Relaxed surfaces of Na7PO6 (P21)

Miller indices refer to the conventional cell with roughly a = 6.3 Å, b = 10.9 Å, c = 11.0 Å, beta = 90.7°. A slab's termination, or an adsorbate's site, needn't be the most stable one. Unless it was free, the lattice is the bulk crystal's, which may come from another functional.

A (011) slab (56 Na, 48 O and 8 P atoms), relaxed in r2SCAN with the first 50 atoms held:
112
Lattice="6.3052 0 0 0.1569 15.4786 0 0 0 29.4996" pbc="T T F"
O 5.052 12.919 11.626
Na 1.905 13.717 11.812
Na 0.176 1.805 12.026
O 4.56 3.03 11.984
Na 2.36 3.527 12.04
Na 0.153 9.796 11.999
Na 4.401 5.605 12.183
O 1.25 7.795 12.248
O 3.771 15.022 12.211
O 6.312 15.038 12.203
O 1.752 11.461 12.444
P 5.044 14.192 12.497
P 1.261 6.288 12.661
O 4.709 10.02 13.428
Na 3.499 1.566 13.453
O 2.534 5.998 13.489
O 6.298 5.99 13.506
Na 2.522 9.423 13.483
Na 6.276 11.695 13.766
O 1.458 2.447 13.901
Na 5.754 3.522 13.918
Na 3.351 11.949 14.031
O 5.055 13.771 14.003
Na 5.721 8.133 14.245
Na 0.428 0.288 14.35
Na 2.411 4.293 15.149
O 4.871 1.491 15.302
Na 2.649 7.23 15.518
O 1.277 9.08 15.452
Na 3.783 14.999 15.637
Na 4.756 9.899 15.733
Na 5.973 5.802 15.751
O 4.698 3.909 16.039
Na 6.152 13.513 16.002
Na 1.393 1.768 16.123
O 2.807 10.999 16.101
O 0.305 11.299 16.173
O 1.597 14.94 16.233
O 4.69 7.674 16.402
P 1.469 10.291 16.393
P 4.679 2.426 16.518
O 1.589 5.754 16.976
O 3.342 2.13 17.225
Na 2.541 13.015 17.183
O 5.843 2.201 17.525
Na 3.788 5.808 17.473
Na 0.394 7.686 17.476
O 4.553 13.95 17.669
O 1.45 9.805 17.873
Na 6.334 15.271 17.909
O 5.139 9.455 7.475
O 1.138 1.349 7.842
Na 5.132 1.935 7.831
Na 6.045 13.726 7.936
Na 2.794 15.241 7.874
Na 3.775 7.591 7.963
Na 1.013 9.078 8.006
Na 6.31 5.756 8.07
Na 2.636 11.871 8.192
O 3.06 2.925 8.506
O 0.622 3.698 8.527
O 1.66 7.133 8.529
O 4.893 11.806 8.481
P 1.595 2.512 8.74
P 4.832 10.27 8.733
O 4.804 15.412 8.743
Na 2.638 5.167 9.218
O 3.39 9.937 9.24
O 1.701 13.558 9.184
Na 0.366 0.013 9.748
O 4.583 6.238 9.808
O 5.874 9.923 9.838
Na 3.918 13.744 9.85
O 1.471 2.046 10.239
Na 0.082 7.418 10.184
Na 3.773 1.399 10.425
Na 5.671 4.207 10.353
Na 2.907 7.747 10.374
Na 0.467 12.016 10.377
O 1.259 5.431 11.387
Na 3.759 10.932 11.449
Na 2.775 0.035 18.14
Na 0.402 4.235 18.165
Na 3.661 8.851 18.23
Na 5.618 11.941 18.18
Na 3.494 3.161 19.231
O 4.758 5.092 19.446
O 1.692 13.229 19.414
Na 1.808 5.95 19.491
Na 6.32 9.444 19.681
O 1.014 0.199 19.818
Na 6.215 2.094 19.774
O 6.175 7.178 19.782
Na 2.319 11.077 19.754
O 4.571 10.835 19.855
Na 4.172 13.23 19.919
O 3.646 7.29 19.981
P 4.901 6.42 20.236
O 1.559 3.733 20.325
P 1.464 14.308 20.513
Na 2.355 1.534 21.205
O 4.491 2.287 21.23
Na 3.471 9.296 21.286
O 2.783 14.527 21.299
O 1.329 9.807 21.413
O 0.244 13.909 21.371
Na 6.041 3.998 21.544
Na 3.347 4.241 21.633
Na 6.275 11.573 21.566
Na 4.828 0.099 21.729
O 5.04 6.094 21.747
Na 0.523 7.858 21.96

A (100) slab (56 Na, 48 O and 8 P atoms), relaxed in r2SCAN:
112
Lattice="10.9722 0 0 0 10.9189 0 0 0 27.0379" pbc="T T F"
Na 2.862 1.453 7.482
O 8.909 9.525 7.465
Na 10.083 0.825 7.6
Na 6.734 2.073 7.836
O 7.237 4.325 7.802
Na 9.857 7.455 7.928
Na 0.308 4.209 7.958
Na 4.972 4.398 8.107
Na 6.472 7.122 8.091
O 0.9 1.877 8.394
O 4.629 2.143 8.621
Na 2.677 7.893 8.622
O 0.734 6.553 8.766
P 8.273 9.917 8.809
O 8.109 0.552 8.858
O 4.478 6.452 8.904
P 7.995 4.687 9.091
O 8.3 6.2 9.138
O 6.901 9.241 9.062
O 9.322 3.882 9.192
Na 2.531 5.627 9.648
Na 5.425 0.129 9.744
Na 2.71 2.201 9.945
O 9.261 9.487 9.95
O 3.379 9.563 10.244
Na 0.211 0.064 10.347
Na 10.867 2.662 10.259
O 7.133 4.279 10.334
Na 5.165 8.17 10.284
Na 10.585 5.412 10.42
Na 10.917 7.951 10.528
Na 8.202 2.161 10.727
Na 5.506 2.74 10.65
O 1.593 3.941 11.027
Na 5.222 5.63 10.965
Na 8.143 7.715 11.082
O 2.429 0.604 11.536
P 2.687 9.992 11.559
O 1.298 9.301 11.695
Na 8.355 10.799 11.693
O 6.306 0.925 11.759
O 10.061 1.388 11.882
O 3.946 3.751 11.916
O 2.758 5.967 11.971
P 2.57 4.447 12.131
O 6.168 7.31 12.142
O 9.945 6.514 12.181
Na 7.885 5.385 12.295
Na 4.243 1.375 12.729
O 3.557 9.645 12.796
Na 5.964 9.624 12.804
Na 1.127 2.026 12.871
Na 1.121 7.306 12.971
Na 4.086 7.35 13.208
Na 10.883 10.504 13.259
O 2.001 4.084 13.511
O 8.7 9.543 13.527
Na 6.616 1.89 13.83
Na 10.791 5.044 13.779
Na 9.581 1.846 14.067
Na 4.738 4.165 14.234
O 7.145 4.186 14.242
Na 9.574 7.486 14.166
Na 6.459 6.835 14.309
Na 2.817 10.844 14.743
O 0.757 1.055 14.857
O 4.533 1.85 14.896
P 8.131 9.906 14.907
O 7.944 0.508 15.067
O 6.755 9.21 15.122
O 0.641 6.848 15.156
O 9.404 3.841 15.343
Na 2.347 5.34 15.345
O 4.395 6.384 15.279
P 8.015 4.532 15.479
O 8.272 6.064 15.502
Na 2.559 2.256 15.956
O 9.109 9.401 16.011
Na 5.48 0.171 16.073
Na 2.5 7.621 16.311
Na 5.196 8.199 16.388
Na 10.757 2.491 16.51
Na 0.117 10.871 16.618
Na 10.491 5.523 16.691
O 3.569 9.738 16.704
Na 5.537 2.71 16.754
O 7.323 4.104 16.793
Na 10.807 8.122 16.779
O 1.441 4.028 17.088
Na 7.992 7.661 17.093
Na 5.277 5.589 17.294
Na 8.171 0.167 17.39
O 1.38 9.341 17.846
O 2.402 0.741 17.9
P 2.707 10.146 17.946
O 3.801 3.781 17.976
O 6.224 0.992 18.134
P 2.429 4.458 18.229
O 2.593 6.011 18.18
O 9.967 1.094 18.272
Na 8.025 2.434 18.416
O 6.073 7.603 18.417
O 9.802 7.337 18.643
Na 4.229 1.663 18.947
Na 5.73 9.858 18.931
Na 0.845 1.996 19.11
Na 10.394 9.668 19.08
Na 3.968 7.532 19.202
O 3.465 9.785 19.236
Na 0.618 6.284 19.438
O 1.793 4.066 19.573
Na 7.84 6.913 19.556

A (011) slab (56 Na, 48 O and 8 P atoms), relaxed in r2SCAN with the first 52 atoms held:
112
Lattice="6.3052 0 0 0.1569 15.4786 0 0 0 30.2203" pbc="T T F"
Na 2.411 4.293 12.045
O 4.871 1.491 12.198
O 1.277 9.08 12.348
Na 2.649 7.23 12.414
Na 3.783 14.999 12.532
Na 5.973 5.802 12.646
Na 4.756 9.899 12.629
O 4.698 3.909 12.935
Na 6.152 13.513 12.898
Na 1.393 1.768 13.018
O 2.807 10.999 12.996
O 0.305 11.299 13.069
O 1.597 14.94 13.128
O 4.69 7.674 13.298
P 1.469 10.291 13.289
P 4.679 2.426 13.414
O 1.589 5.754 13.871
O 3.342 2.13 14.121
Na 2.541 13.015 14.079
O 5.843 2.201 14.421
Na 3.788 5.808 14.369
Na 0.394 7.686 14.372
O 4.553 13.95 14.565
O 1.45 9.805 14.769
Na 6.334 15.271 14.805
Na 2.797 0.057 15.06
Na 0.478 4.201 15.055
Na 3.738 8.913 15.149
Na 5.67 11.924 15.071
O 1.253 13.125 16.019
Na 3.608 3.203 16.142
O 4.896 5.142 16.261
Na 1.748 5.941 16.447
Na 6.302 2.02 16.634
O 4.56 10.733 16.619
Na 0.176 9.508 16.661
Na 2.36 11.23 16.675
O 3.615 7.245 16.846
O 6.155 7.262 16.838
Na 4.401 13.307 16.818
O 1.093 0.019 16.883
O 1.595 3.685 17.079
P 4.888 6.415 17.132
P 1.261 13.99 17.296
Na 2.365 1.647 18.118
O 4.552 2.244 18.062
Na 3.499 9.268 18.088
O 2.534 13.7 18.124
O 6.298 13.692 18.141
Na 6.119 3.919 18.401
O 1.458 10.15 18.536
Na 5.754 11.224 18.553
Na 4.287 1.015 7.748
O 1.263 5.45 8.301
Na 5.367 4.961 8.373
Na 3.831 11.12 8.469
O 5.157 12.936 8.541
Na 1.442 13.449 8.65
O 4.646 2.881 8.833
Na 0.295 9.772 8.805
Na 0.37 1.898 8.965
O 3.557 14.867 9.099
O 6.058 15.227 9.051
Na 2.67 3.915 9.223
O 1.151 7.791 9.361
O 1.822 11.375 9.357
P 4.928 14.189 9.378
P 1.252 6.273 9.607
Na 2.595 9.306 10.301
O 4.758 10.042 10.261
Na 3.499 1.5 10.363
O 6.281 5.836 10.414
O 2.519 5.943 10.441
Na 6.299 11.64 10.623
O 1.525 2.461 10.797
Na 5.768 3.538 10.843
Na 3.343 11.921 10.946
O 5.03 13.824 10.9
Na 5.699 8.077 11.001
Na 0.393 0.26 11.223
O 4.914 6.018 18.647
Na 3.218 4.092 18.7
Na 5.628 0.372 18.888
Na 0.354 8.058 19.019
Na 2.483 12.066 19.683
Na 2.737 14.966 20.13
O 1.21 1.382 20.157
Na 3.595 7.105 20.16
O 4.706 9.144 20.193
Na 6.069 13.442 20.384
Na 4.471 1.978 20.5
O 0.127 3.645 20.625
Na 6.094 5.807 20.601
O 4.654 11.652 20.601
Na 1.549 9.524 20.729
O 2.625 3.324 20.914
O 4.836 15.228 20.94
P 1.236 2.638 21.071
O 1.506 7.248 21.081
P 4.66 10.267 21.283
O 1.689 13.408 21.514
Na 2.488 5.275 21.939
Na 0.375 0.016 22.034
O 3.353 10.106 22.116
Na 3.827 13.583 22.08
O 4.528 6.17 22.244
O 5.923 10.107 22.176
Na 6.052 7.804 22.387
O 0.9 2.284 22.528
Na 1.316 11.602 22.644
Na 5.37 4.044 22.656
Na 3.111 7.895 22.672

A (010) slab (28 Na, 24 O and 4 P atoms), relaxed in r2SCAN with the first 21 atoms held:
56
Lattice="6.3052 0 0 0.1569 10.9711 0 0 0 25.3197" pbc="T T F"
O 2.964 9.025 10.747
O 3.771 3.649 10.827
O 6.312 3.666 10.833
Na 3.894 6.028 10.801
O 0.462 9.186 11.009
O 5.055 1.499 11.215
O 1.607 6.928 11.161
Na 0.332 5.383 12.292
Na 6.309 10.876 12.45
Na 0.585 2.668 12.869
Na 5.827 8.217 12.87
Na 2.698 9.69 12.936
Na 3.656 4.206 13.134
O 4.717 6.281 13.126
Na 3.783 1.216 13.239
Na 2.517 6.593 13.517
O 1.597 0.754 13.621
O 4.71 10.01 13.94
O 1.615 4.516 14.074
O 5.028 2.849 14.392
O 1.41 8.4 14.388
Na 0.854 2.707 7.427
Na 5.738 8.197 7.528
Na 3.904 1.192 7.558
O 1.897 4.565 7.914
Na 2.715 6.62 7.851
Na 2.566 9.882 7.951
O 4.771 10.13 8.149
Na 4.091 4.478 8.158
O 1.906 1.042 8.528
O 4.745 6.555 8.745
O 5.097 2.57 8.924
O 1.411 8.138 8.927
Na 6.279 0.23 9.221
Na 0.437 5.66 9.198
Na 1.94 3.065 9.665
Na 4.897 8.556 9.788
Na 3.378 0.213 10.044
P 5.051 2.857 10.446
P 1.62 8.314 10.455
Na 5.923 5.227 14.801
Na 4.6 8.028 14.991
Na 0.176 10.759 15.028
Na 1.523 2.492 15.12
Na 3.177 10.792 15.352
P 4.79 2.722 15.938
P 1.47 8.159 15.926
Na 2.54 5.034 15.998
O 3.472 1.958 16.233
O 2.756 7.325 16.265
O 0.204 7.366 16.355
O 6.008 1.964 16.541
O 4.679 4.178 16.511
O 1.536 9.556 16.617
Na 4.812 6.324 17.306
Na 1.187 0.657 17.519

A (012) slab (84 Na, 72 O and 12 P atoms), relaxed in r2SCAN with the first 56 atoms held:
168
Lattice="6.3052 0 0 0.1569 24.4388 0 0 0 28.8346" pbc="T T F"
O 3.615 2.708 12.325
O 6.155 2.721 12.312
O 4.896 0.528 12.435
Na 1.748 1.344 12.359
O 1.277 12.78 12.379
Na 4.756 13.646 12.386
O 2.807 14.807 12.386
O 0.305 15.114 12.36
Na 5.754 7.023 12.683
Na 6.334 19.431 12.749
Na 2.541 17.062 12.774
P 4.888 2.012 12.859
Na 3.499 5.02 12.862
P 1.469 14.227 12.888
O 4.553 18.102 12.939
Na 2.954 19.763 12.907
Na 3.764 23.09 12.936
O 1.458 5.998 13.007
Na 2.649 11.047 13.027
Na 2.411 8.144 13.607
Na 5.973 9.766 13.7
O 4.69 11.748 13.725
O 1.752 23.843 13.673
Na 0.153 22.123 13.778
Na 0.428 4.093 14.118
Na 5.67 16.341 14.061
O 4.899 2.089 14.42
O 1.45 14.235 14.446
O 4.871 5.535 14.64
O 4.698 8.061 14.573
O 1.253 17.78 14.58
O 1.25 20.304 14.648
Na 0.394 12.099 14.74
Na 6.119 0.045 14.853
O 1.589 10.108 14.877
Na 3.194 0.37 15.024
Na 3.738 13.51 15.089
O 4.709 22.788 15.062
Na 1.393 6.057 15.33
Na 3.788 10.317 15.332
Na 4.401 18.206 15.28
Na 2.522 22.24 15.304
P 4.679 6.807 15.497
P 1.261 19.005 15.517
Na 3.626 3.772 15.581
Na 2.36 16.19 15.802
O 4.56 15.701 15.906
O 1.44 3.905 16.165
O 3.342 6.75 16.261
Na 0.176 14.552 16.334
Na 5.995 2.478 16.398
O 2.534 18.993 16.395
O 6.298 18.99 16.413
Na 5.721 21.258 16.435
O 5.843 6.912 16.523
Na 0.478 9.01 16.492
Na 5.198 3.494 7.365
Na 1.028 15.715 7.38
O 1.234 3.357 7.499
O 4.964 15.524 7.477
O 5.228 18.057 7.625
Na 3.222 19.34 7.587
O 0.895 5.871 7.703
Na 0.204 8.232 7.749
O 3.248 4.915 7.927
Na 2.816 7.27 7.885
Na 5.981 21.036 7.878
O 2.935 17.046 7.992
Na 2.608 1.678 8.149
Na 3.628 13.784 8.075
P 4.471 16.82 8.145
P 1.73 4.653 8.172
O 1.748 20.768 8.3
O 4.514 8.479 8.356
Na 5.945 0.066 8.678
Na 0.34 12.21 8.678
O 4.695 1.932 8.878
Na 5.187 6.189 8.891
O 1.566 14.115 8.858
Na 3.777 10.467 9.039
Na 0.641 18.654 9.044
Na 2.599 22.714 9.02
O 1.425 8.153 9.632
O 4.924 22.738 9.646
O 1.544 4.458 9.718
O 4.743 16.655 9.69
O 1.586 0.352 9.831
Na 0.391 2.393 9.844
O 4.678 12.561 9.781
Na 5.852 14.568 9.758
O 5.099 20.216 9.787
O 1.475 10.675 9.917
Na 2.489 15.834 10.103
Na 3.788 3.799 10.171
Na 3.78 0.566 10.405
Na 2.509 12.764 10.438
Na 1.486 20.618 10.501
Na 4.649 8.253 10.553
P 1.46 9.304 10.648
Na 3.767 18.558 10.622
P 4.86 21.501 10.595
Na 2.356 6.471 10.888
O 4.583 5.921 11.046
O 1.568 18.448 11.218
O 3.484 21.466 11.306
Na 5.847 11.451 11.424
Na 0.207 4.832 11.451
O 2.739 9.193 11.524
Na 6.024 17.122 11.47
Na 0.593 23.72 11.507
O 0.207 9.23 11.577
O 5.976 21.628 11.675
O 1.31 22.564 17.224
Na 4.723 23.256 17.338
O 2.648 0.19 17.379
O 0.122 0.431 17.435
O 4.819 10.368 17.379
O 3.493 12.554 17.38
O 6.031 12.586 17.444
Na 6.158 4.836 17.485
Na 1.604 11.206 17.455
Na 5.808 16.871 17.479
O 4.408 3.435 17.752
Na 2.892 5.113 17.759
Na 3.508 8.489 17.826
Na 3.538 14.963 17.776
O 1.43 15.765 17.773
Na 2.141 2.546 17.888
P 4.764 11.827 17.897
P 1.478 23.965 17.858
Na 2.664 20.743 17.979
Na 4.453 1.321 18.39
Na 2.358 17.713 18.511
O 1.489 9.148 18.713
Na 5.93 19.421 18.651
Na 6.176 7.417 18.769
O 4.682 21.475 18.827
Na 0.342 14.349 19.114
O 1.205 5.563 19.21
O 4.638 17.64 19.338
O 1.514 23.816 19.397
O 4.663 11.78 19.46
O 1.573 19.729 19.695
Na 0.493 21.75 19.667
Na 5.964 9.883 19.769
Na 2.997 13.353 19.76
O 4.504 15.143 19.898
O 1.209 3.127 19.994
Na 4.984 3.468 19.994
O 4.42 8.121 20.021
Na 2.313 7.393 20.084
Na 3.102 10.082 20.052
Na 3.731 23.502 20.128
Na 3.711 19.743 20.292
Na 0.245 1.027 20.456
P 1.298 4.622 20.455
P 4.54 16.588 20.51
O 4.382 1.166 20.559
O 1.245 13.331 20.926
O 2.689 4.846 21.111
Na 5.462 13.161 21.22
O 3.209 16.891 21.242
Na 1.183 18.153 21.176
O 0.097 4.917 21.357
Na 4.664 6.316 21.368
O 5.79 16.703 21.402
Na 2.927 2.472 21.483
Na 1.529 15.344 21.692
